Relaxed point defects in Ag2CdSnS4 (Pm)

Each is one defect in a periodic cell, named by the atoms that it adds and removes. Nearby atoms may have rearranged, and its site needn't be the most stable one. Unless it was free, the lattice is the bulk crystal's, which may come from another functional.

One interstitial H atom (Ag12Cd6HS24Sn6, charge +1), loosely relaxed in HSE06:
49
Lattice="6.7039 0 7.1844 6.8074 0 -7.253 0 11.9848 0" pbc="T T T"
S 7.728 1.978 -6.037
S 7.733 9.994 -6.041
S 7.728 5.988 -5.939
S 4.252 1.979 -3.744
Cd 6.821 2.149 -3.705
S 4.321 6.003 -3.741
Cd 6.821 9.84 -3.71
S 4.254 10.02 -3.743
Cd 6.914 5.994 -3.526
Ag 3.137 0.015 -2.493
Ag 3.247 4.037 -2.541
Ag 9.97 4.122 -2.486
Ag 9.977 7.884 -2.503
Ag 3.254 7.983 -2.526
Ag 10.95 11.983 -2.535
S 7.246 0.001 -2.414
H 8.582 11.983 -2.425
S 7.529 3.978 -2.277
S 7.534 8.011 -2.283
Ag 13.445 11.977 -0.087
S 4.119 0 0.046
S 10.861 0 0.017
S 4.091 4.001 0.035
Ag 6.617 4.023 0.021
S 10.898 4.004 0.022
Ag 13.45 4.027 -0.044
Ag 6.631 7.942 0.017
Ag 13.437 7.94 -0.043
S 4.101 7.979 0.038
S 10.893 7.979 0.02
Ag 6.687 11.977 0.047
S 7.682 2.014 1.186
S 7.699 5.984 1.237
S 7.682 9.961 1.188
Sn 3.282 2.005 1.298
Sn 10.039 2.02 1.267
Sn 3.279 5.99 1.327
Sn 10.057 5.99 1.295
Sn 3.286 9.974 1.295
Sn 10.04 9.962 1.267
S 4.22 2.129 3.466
S 4.279 5.991 3.462
S 4.233 9.858 3.458
Cd 6.85 2.069 3.583
Cd 6.875 5.997 3.644
Cd 6.864 9.921 3.589
S 7.37 0.004 4.816
S 7.506 4.002 4.907
S 7.511 7.984 4.913

One interstitial H atom (Ag12Cd6HS24Sn6, atomic moments summing to 0.7 μB), loosely relaxed in HSE06:
49
Lattice="6.7039 0 7.1844 6.8074 0 -7.253 0 11.9848 0" pbc="T T T"
Ag 6.736 3.992 -7.158
Ag 6.742 7.956 -7.158
S 7.704 1.944 -5.973
S 7.698 10.003 -5.97
S 7.698 5.971 -5.886
S 4.227 1.958 -3.69
S 4.267 5.983 -3.675
S 4.218 10.008 -3.69
Cd 6.79 2.108 -3.643
Cd 6.773 9.814 -3.644
Cd 6.846 5.956 -3.486
Ag 3.227 3.983 -2.479
Ag 3.22 7.973 -2.473
Ag 10.918 11.97 -2.513
Ag 3.122 0.002 -2.44
Ag 9.953 4.1 -2.401
Ag 9.96 7.851 -2.403
H 8.586 11.97 -2.397
S 7.25 11.966 -2.339
S 7.502 3.951 -2.232
S 7.505 7.969 -2.243
Ag 13.406 11.967 -0.053
S 10.832 11.959 0.039
S 4.084 3.983 0.083
Ag 6.622 4.009 0.079
S 10.893 4 0.068
S 4.081 7.947 0.087
Ag 6.618 7.907 0.064
S 10.895 7.934 0.068
S 4.116 11.959 0.096
Ag 6.682 11.964 0.136
S 7.65 9.925 1.246
Sn 3.273 1.986 1.328
S 7.657 2.003 1.26
Sn 10.04 2.003 1.286
S 7.668 5.965 1.316
Sn 10.044 5.97 1.327
Sn 10.034 9.938 1.282
Sn 3.266 9.953 1.33
Sn 3.259 5.966 1.365
S 4.183 2.126 3.517
S 4.234 5.973 3.519
S 4.182 9.828 3.516
Cd 6.809 2.052 3.642
Cd 6.812 9.899 3.631
Cd 6.821 5.971 3.711
S 7.355 11.964 4.857
S 7.482 3.979 4.97
S 7.472 7.968 4.965

One interstitial H atom (Ag12Cd6HS24Sn6, charge -1), loosely relaxed in HSE06:
49
Lattice="6.7039 0 7.1844 6.8074 0 -7.253 0 11.9848 0" pbc="T T T"
S 7.668 9.974 -6.095
S 7.718 2.03 -5.985
S 7.724 5.947 -6
Cd 6.805 9.969 -3.751
S 4.315 2.086 -3.715
S 4.329 5.871 -3.718
S 4.213 9.968 -3.704
Cd 6.923 1.988 -3.575
Cd 6.941 5.961 -3.59
Ag 10.02 3.964 -2.604
Ag 9.914 8.017 -2.598
Ag 9.908 11.935 -2.574
Ag 3.377 0.088 -2.466
Ag 3.385 7.861 -2.463
Ag 3.108 3.993 -2.448
S 7.483 8.019 -2.378
S 7.478 11.915 -2.372
S 7.565 3.978 -2.297
H 12.056 9.985 -1.536
Ag 13.454 0.031 -0.07
Ag 13.372 3.986 -0.06
Ag 13.42 7.947 -0.074
S 4.095 0.043 0.028
S 4.122 3.973 0.03
Ag 6.682 3.979 0.009
S 10.818 3.975 0.026
S 4.112 7.908 0.026
Ag 6.646 7.945 -0.041
Ag 6.621 11.98 -0.043
S 10.852 0.021 0.107
S 10.84 7.928 0.101
Sn 3.279 1.963 1.237
S 7.663 1.964 1.233
Sn 3.287 5.991 1.231
S 7.637 9.969 1.228
Sn 10.021 1.996 1.344
S 7.661 5.983 1.251
Sn 10.019 5.95 1.347
Sn 10.007 9.967 1.305
Sn 3.285 9.969 1.641
S 4.174 1.933 3.437
S 4.166 6.008 3.439
Cd 6.746 1.953 3.616
Cd 6.736 6.018 3.635
Cd 7.105 9.973 3.704
S 4.641 9.985 4.519
S 7.608 0.067 4.902
S 7.362 3.981 4.86
S 7.618 7.898 4.911
